Relaxed surfaces of GaSnSb (P63mc)

Miller indices refer to the conventional cell with roughly a = 4.4 Å, c = 21.6 Å. A slab's termination, or an adsorbate's site, needn't be the most stable one. Unless it was free, the lattice is the bulk crystal's, which may come from another functional.

A (11-20) slab (20 Ga, 20 Sb and 20 Sn atoms), relaxed in r2SCAN+rVV10:
60
Lattice="7.6552 0 0 0 21.7327 0 0 0 23.1194" pbc="T T F"
Sn 7.429 2.635 6.545
Sn 0.226 13.501 6.545
Sb 2.338 6.563 7.015
Sb 4.869 10.056 7.018
Sb 5.318 17.43 7.015
Sb 2.786 20.923 7.018
Sn 2.166 3.788 7.504
Sn 5.49 14.654 7.504
Ga 0.472 0.295 7.693
Ga 7.183 11.162 7.693
Ga 4.665 7.568 7.758
Ga 2.99 18.434 7.758
Sn 6.62 3.614 9.168
Sn 1.035 14.481 9.168
Sn 3.976 2.596 9.274
Ga 1.254 7.325 9.336
Ga 3.765 10.802 9.345
Sn 3.679 13.462 9.274
Ga 6.401 18.191 9.336
Ga 3.89 21.668 9.345
Sb 6.388 6.435 9.393
Sb 1.208 9.968 9.39
Sb 1.267 17.301 9.393
Sb 6.447 20.835 9.39
Sn 0.087 2.617 11.56
Sn 2.687 3.672 11.56
Sb 2.51 6.491 11.56
Ga 5.064 7.294 11.56
Sb 5.024 9.954 11.56
Ga 7.563 10.818 11.56
Sn 7.568 13.483 11.56
Sn 4.969 14.538 11.56
Sb 5.145 17.357 11.56
Ga 2.591 18.16 11.56
Sb 2.631 20.821 11.56
Ga 0.092 21.684 11.56
Sb 6.388 6.435 13.726
Sb 1.208 9.968 13.729
Sb 1.267 17.301 13.726
Sb 6.447 20.835 13.729
Sn 3.976 2.596 13.845
Ga 1.254 7.325 13.783
Ga 3.765 10.802 13.774
Sn 3.679 13.462 13.845
Ga 6.401 18.191 13.783
Ga 3.89 21.668 13.774
Sn 6.62 3.614 13.951
Sn 1.035 14.481 13.951
Ga 0.472 0.295 15.427
Ga 4.665 7.568 15.362
Ga 7.183 11.162 15.427
Ga 2.99 18.434 15.362
Sn 2.166 3.788 15.615
Sn 5.49 14.654 15.615
Sb 2.338 6.563 16.104
Sb 4.869 10.056 16.102
Sb 5.318 17.43 16.104
Sb 2.786 20.923 16.102
Sn 7.429 2.635 16.574
Sn 0.226 13.501 16.574

A (11-22) slab (20 Ga, 20 Sb and 20 Sn atoms), relaxed in r2SCAN+rVV10 with the first 24 atoms held:
60
Lattice="7.6552 0 0 0 22.1775 0 0 0 24.8978" pbc="T T F"
Sb 1.276 9.372 10.56
Sb 2.552 20.46 10.56
Ga 3.828 10.217 10.732
Ga 0 21.306 10.732
Sn 0 1.73 11.261
Sn 3.828 12.819 11.261
Sn 2.552 2.762 11.471
Sn 1.276 13.851 11.471
Sb 2.552 5.525 12.033
Sb 1.276 16.613 12.033
Ga 5.103 6.346 12.2
Ga 6.379 17.434 12.2
Sb 5.103 8.931 12.726
Sb 6.379 20.02 12.726
Ga 0 9.777 12.898
Ga 3.828 20.865 12.898
Sn 3.828 1.29 13.427
Sn 0 12.379 13.427
Sn 6.379 2.322 13.637
Sn 5.103 13.411 13.637
Sb 6.379 5.084 14.198
Sb 5.103 16.173 14.198
Ga 1.276 5.905 14.365
Ga 2.552 16.994 14.365
Sn 1.792 3.46 7.366
Sn 2.036 14.548 7.366
Sb 2.324 6.316 7.646
Sb 1.504 17.405 7.646
Sb 4.847 9.817 8.289
Sb 6.635 20.906 8.289
Ga 4.63 7.201 8.566
Ga 6.853 18.29 8.566
Sn 3.972 2.286 8.994
Sn 6.784 3.193 8.979
Sn 7.511 13.375 8.994
Sn 4.698 14.282 8.979
Ga 7.145 10.737 9.171
Ga 4.337 21.825 9.171
Sb 6.428 5.851 9.953
Ga 1.273 6.785 10.011
Sb 5.054 16.94 9.953
Ga 2.555 17.874 10.011
Sb 1.311 8.507 14.803
Sb 2.517 19.596 14.803
Ga 3.854 9.357 15.075
Ga 7.629 20.445 15.075
Sn 7.522 0.851 15.759
Sn 2.427 2.176 15.84
Sn 3.961 11.94 15.759
Sn 1.4 13.264 15.84
Ga 4.685 5.823 16.045
Ga 6.798 16.911 16.045
Ga 7.017 9.294 16.358
Ga 4.465 20.382 16.358
Sb 2.311 4.87 16.598
Sb 1.516 15.959 16.598
Sn 4.761 0.812 16.742
Sn 6.721 11.901 16.742
Sb 4.88 8.108 17.24
Sb 6.603 19.197 17.24

A (11-21) slab (20 Ga, 20 Sb and 20 Sn atoms), relaxed in r2SCAN+rVV10 with the first 22 atoms held:
60
Lattice="7.6552 0 0 3.8276 21.8447 0 0 0 25.166" pbc="T T F"
Sb 8.931 17.09 10.723
Ga 6.379 17.924 10.808
Sb 6.379 20.549 11.075
Ga 3.828 21.407 11.162
Sn 7.655 2.204 11.43
Sn 2.552 3.251 11.537
Sb 2.552 6.056 11.822
Ga 5.103 6.889 11.907
Sb 5.103 9.514 12.174
Ga 7.655 10.373 12.261
Sn 7.655 13.014 12.53
Sn 5.103 14.062 12.636
Sb 5.103 16.866 12.921
Ga 10.207 17.7 13.006
Sb 10.207 20.325 13.273
Ga 7.655 21.183 13.36
Sn 3.828 1.98 13.629
Sn 6.379 3.028 13.736
Sb 6.379 5.832 14.021
Ga 1.276 6.666 14.105
Sb 8.931 9.291 14.372
Ga 3.828 10.149 14.46
Sn 1.779 3.568 7.351
Sb 2.328 6.436 7.376
Sn 7.903 13.485 7.577
Sb 4.891 9.964 7.683
Ga 4.643 7.395 8.207
Sb 5.346 17.393 8.402
Ga 7.183 11.034 8.481
Sn 5.523 14.576 8.623
Sb 10.441 20.897 8.739
Sn 6.784 3.427 9.009
Sn 3.949 2.581 9.102
Ga 10.677 18.344 9.208
Ga 8.112 21.825 9.536
Sb 6.424 6.166 9.722
Ga 1.268 7.097 9.691
Sb 8.92 9.717 10.026
Ga 3.819 10.562 10.055
Sn 3.731 13.219 10.285
Sn 8.753 14.283 10.254
Sn 3.75 12.785 14.786
Sn 8.751 13.753 15.019
Sb 8.904 16.581 15.056
Ga 6.366 17.423 15.215
Sb 6.359 20.066 15.379
Ga 3.831 20.974 15.569
Ga 4.718 6.838 15.788
Sn 7.549 1.772 15.978
Sn 2.473 3.095 15.972
Ga 7.287 10.346 16.172
Sb 2.353 5.868 16.419
Sb 4.949 9.243 16.731
Sn 5.554 13.715 16.711
Ga 10.656 17.454 16.802
Ga 8.334 20.965 16.849
Sn 4.791 1.762 16.969
Sb 5.332 16.43 17.466
Sn 7.987 12.552 17.556
Sb 10.48 19.847 17.807

A (21-30) slab (32 Ga, 32 Sb and 32 Sn atoms), relaxed in r2SCAN+rVV10:
96
Lattice="11.6934 0 0 0 21.7327 0 0 0 25.8535" pbc="T T F"
Sn 11.523 2.672 6.699
Sb 2.328 6.576 7.509
Sb 2.741 20.935 7.624
Ga 0.391 0.362 7.916
Sn 7.538 2.861 7.995
Sb 4.773 10.058 7.996
Sn 1.991 3.855 8.052
Sn 7.643 13.482 8.126
Sb 5.087 17.373 8.115
Ga 2.704 18.477 8.442
Ga 4.464 7.562 8.683
Sn 5.131 14.621 8.739
Sb 9.948 6.569 8.83
Sn 0.456 14.403 8.774
Sn 10.131 3.763 9.029
Ga 6.918 11.087 9.134
Ga 7.685 0.484 9.175
Sb 10.044 20.905 9.168
Sb 0.676 10.042 9.305
Ga 0.706 7.405 9.508
Sb 0.845 17.137 9.724
Ga 10.241 18.386 9.718
Sn 2.885 13.373 9.937
Ga 3.149 10.699 10.041
Sn 3.439 2.634 10.137
Ga 3.355 21.711 10.118
Sn 6.083 3.605 10.366
Ga 5.821 18.215 10.525
Sb 5.897 6.433 10.584
Sb 5.872 20.869 10.594
Sn 8.237 14.408 10.785
Ga 8.45 7.255 10.886
Sb 8.354 9.921 11.031
Sb 8.282 17.255 11.038
Sn 10.912 13.458 11.207
Ga 10.903 10.791 11.369
Sn 10.889 2.662 11.521
Ga 10.927 21.725 11.614
Sb 1.658 6.498 11.877
Sb 1.724 20.833 12.043
Sn 1.756 3.689 12.142
Ga 1.68 18.181 12.084
Sn 4.107 14.554 12.24
Ga 4.162 7.276 12.447
Sb 4.135 9.936 12.409
Sb 4.199 17.372 12.494
Sn 6.736 2.624 12.931
Ga 6.63 10.822 12.87
Sn 6.628 13.49 12.922
Ga 6.734 21.688 12.983
Sb 9.165 6.506 13.36
Ga 9.202 18.142 13.407
Sb 9.229 20.802 13.445
Sn 9.257 3.688 13.614
Sn 11.608 14.555 13.711
Ga 11.684 7.314 13.77
Sb 11.64 9.967 13.811
Sb 0.013 17.365 13.976
Ga 2.437 10.858 14.24
Sn 2.475 13.529 14.332
Ga 2.461 21.657 14.485
Sn 2.452 2.591 14.647
Sb 5.082 6.389 14.816
Sb 5.01 20.788 14.822
Ga 4.914 18.121 14.967
Sn 5.126 3.541 15.068
Ga 7.543 7.349 15.329
Sb 7.492 10.002 15.259
Sb 7.467 17.299 15.269
Sn 7.281 14.471 15.487
Ga 10.009 10.845 15.735
Sn 9.925 13.501 15.716
Ga 10.215 21.565 15.813
Sn 10.479 2.507 15.917
Sb 0.825 6.27 16.129
Ga 3.123 7.52 16.135
Ga 0.964 18.271 16.346
Sb 0.994 20.909 16.548
Ga 6.446 0.221 16.719
Sb 3.32 10.039 16.685
Ga 5.679 11.35 16.678
Sn 3.233 14.629 16.825
Sb 3.416 17.436 17.024
Sn 1.214 3.537 17.079
Sn 8.233 3.755 17.114
Ga 8.9 18.429 17.17
Ga 10.66 7.61 17.412
Sn 5.721 2.616 17.727
Sb 8.277 6.506 17.739
Sn 11.373 14.721 17.801
Ga 1.279 11.228 17.937
Sn 5.826 13.727 17.859
Sb 8.591 20.925 17.857
Sb 10.623 10.069 18.23
Sb 11.036 17.443 18.344
Sn 1.841 13.539 19.154

A (11-26) slab (24 Ga, 24 Sb and 24 Sn atoms), relaxed in r2SCAN+rVV10 with the first 30 atoms held:
72
Lattice="7.6552 0 0 0 25.4581 0 0 0 25.5988" pbc="T T F"
Sn 0 9.249 10.913
Sn 3.828 21.978 10.913
Sb 2.552 0.976 11.043
Sb 1.276 5.095 10.967
Sb 1.276 13.705 11.043
Sb 2.552 17.824 10.967
Ga 3.828 5.831 11.416
Ga 0 18.56 11.416
Ga 5.103 1.691 11.479
Sn 5.103 10.148 11.461
Ga 6.379 14.421 11.479
Sn 6.379 22.877 11.461
Sn 3.828 8.098 12.799
Sn 0 20.827 12.799
Sb 5.103 3.944 12.854
Sb 5.103 12.554 12.93
Sb 6.379 16.673 12.854
Sb 6.379 25.283 12.93
Ga 0 4.68 13.303
Sn 1.276 8.997 13.348
Ga 3.828 17.409 13.303
Sn 2.552 21.726 13.348
Ga 1.276 0.541 13.366
Ga 2.552 13.27 13.366
Sb 1.276 2.793 14.74
Sn 0 6.947 14.686
Sb 2.552 15.522 14.74
Sn 3.828 19.676 14.686
Sb 1.276 11.403 14.816
Sb 2.552 24.132 14.816
Sn 0.664 12.772 6.71
Sb 1.507 6.552 7.205
Sb 1.23 15.671 7.177
Sb 2.415 19.51 7.238
Sb 2.301 3.732 7.25
Sn 5.404 24.937 7.621
Sn 5.764 12.348 7.911
Ga 3.522 7.882 8.236
Ga 6.731 16.519 8.339
Ga 0.467 20.818 8.286
Ga 4.651 3.824 8.386
Sn 3.782 10.488 8.941
Sn 7.645 23.395 8.926
Sb 6.31 1.89 9.12
Sb 6.304 18.99 9.12
Sb 5.322 6.213 9.182
Sb 4.965 14.757 9.21
Sn 2.851 24.151 9.309
Sn 1.062 11.441 9.354
Ga 0.211 7.001 9.517
Ga 3.714 19.718 9.499
Ga 1.243 2.848 9.566
Ga 2.39 15.592 9.564
Ga 7.646 16.233 15.202
Ga 3.858 3.687 15.263
Sn 5.102 7.843 15.324
Ga 6.278 12.113 15.299
Sn 6.415 20.614 15.286
Ga 5.18 24.787 15.268
Ga 6.928 2.216 16.183
Sn 3.187 6.066 16.353
Ga 2.634 9.781 16.503
Ga 4.517 15.922 16.456
Ga 1.201 22.576 16.547
Sn 7.645 18.47 16.721
Sb 6.577 14.341 16.769
Sb 4.621 1.58 16.855
Sb 5.228 10.198 16.881
Sb 6.254 22.95 16.931
Sn 2.313 20.091 17.207
Sn 1.087 7.65 17.373
Sn 4.82 18.435 17.544
